Relaxed surfaces of Ba2PdSiGaP (Pmm2)

Miller indices refer to the conventional cell with roughly a = 4.2 Å, b = 4.8 Å, c = 7.4 Å. A slab's termination, or an adsorbate's site, needn't be the most stable one. Unless it was free, the lattice is the bulk crystal's, which may come from another functional.

A (111) slab (6 Ba, 3 Ga, 3 P, 3 Pd and 3 Si atoms), relaxed in RPBE with the first 10 atoms held:
18
Lattice="6.536 0 0 2.8659 8.2235 0 0 0 22.7368" pbc="T T F"
Ga 3.448 5.751 6.722
Pd 1.656 1.711 7.004
Ba 5.118 2.727 7.081
Ba 6.645 6.984 7.131
Si 1.836 4.048 7.59
P 3.196 7.993 7.591
Pd 5.505 0.37 9.63
Ga 6.938 4.495 9.636
Ba 2.237 1.421 10.082
Ba 3.67 5.737 10.169
Si 5.562 2.633 10.638
P 6.94 6.814 10.616
Ga 4.037 3.208 12.642
Pd 5.508 7.277 12.615
Ba 5.91 0.149 13.131
Ba 7.269 4.442 13.248
Si 2.69 1.322 13.397
P 3.962 5.473 13.372

A (111) slab (6 Ba, 3 Ga, 3 P, 3 Pd and 3 Si atoms), relaxed in RPBE with the first 10 atoms held:
18
Lattice="6.536 0 0 2.8659 8.2235 0 0 0 22.7368" pbc="T T F"
Si 2.662 1.317 6.848
P 3.945 5.467 6.859
Ba 7.25 4.431 6.986
Ba 5.885 0.145 7.128
Ga 4.011 3.208 7.6
Pd 5.491 7.268 7.627
Si 5.505 2.642 9.631
P 6.938 6.756 9.63
Ba 3.67 5.737 10.068
Ba 2.237 1.421 10.155
Pd 5.493 0.356 10.62
Ga 6.905 4.467 10.595
Si 1.819 4.027 12.634
P 3.186 7.975 12.647
Ba 6.631 6.962 13.106
Pd 1.647 1.69 13.226
Ba 5.103 2.707 13.165
Ga 3.428 5.729 13.513

A (111) slab with CO added as an adsorbate (6 Ba, 1 C, 3 Ga, 1 O, 3 P, 3 Pd and 3 Si atoms), relaxed in RPBE with the first 10 atoms held:
20
Lattice="6.536 0 0 2.8659 8.2235 0 0 0 22.7368" pbc="T T F"
Ga 3.448 5.751 6.722
Pd 1.656 1.711 7.004
Ba 5.118 2.727 7.081
Ba 6.645 6.984 7.131
Si 1.836 4.048 7.59
P 3.196 7.993 7.591
Pd 5.505 0.37 9.63
Ga 6.938 4.495 9.636
Ba 2.237 1.421 10.082
Ba 3.67 5.737 10.169
P 6.977 6.758 10.629
Si 5.561 2.602 10.695
Ga 4.04 3.299 12.558
Pd 5.463 7.193 12.581
Ba 5.903 0.096 13.135
Ba 7.218 4.48 13.325
Si 2.736 1.221 13.377
P 3.838 5.476 13.432
C 1.931 2.029 14.732
O 1.311 2.585 15.604

A (111) slab with CO added as an adsorbate (6 Ba, 1 C, 3 Ga, 1 O, 3 P, 3 Pd and 3 Si atoms), relaxed in RPBE with the first 10 atoms held:
20
Lattice="6.536 0 0 2.8659 8.2235 0 0 0 22.7368" pbc="T T F"
Si 2.662 1.317 6.848
P 3.945 5.467 6.859
Ba 7.25 4.431 6.986
Ba 5.885 0.145 7.128
Ga 4.011 3.208 7.6
Pd 5.491 7.268 7.627
Si 5.505 2.642 9.631
P 6.938 6.756 9.63
Ba 3.67 5.737 10.068
Ba 2.237 1.421 10.155
Pd 5.481 0.362 10.606
Ga 6.901 4.472 10.583
Si 1.829 3.983 12.606
P 3.233 8.047 12.606
Ba 5.232 2.696 13.199
Ba 6.676 6.96 13.158
Ga 3.475 5.723 13.435
Pd 1.899 1.636 13.55
C 2.842 1.348 15.209
O 2.931 1.407 16.378
